Relaxed crystal structures

GaGe2Sb (I-42d), relaxed in r2SCAN:
{"group": "I-42d", "cell": {"a": 5.92, "c": 11.883}, "sites": [["Ga", "4a", 0, 0, 0], ["Ge", "8d", 0.2204, 0.25, 0.125], ["Sb", "4b", 0, 0, 0.5]]}
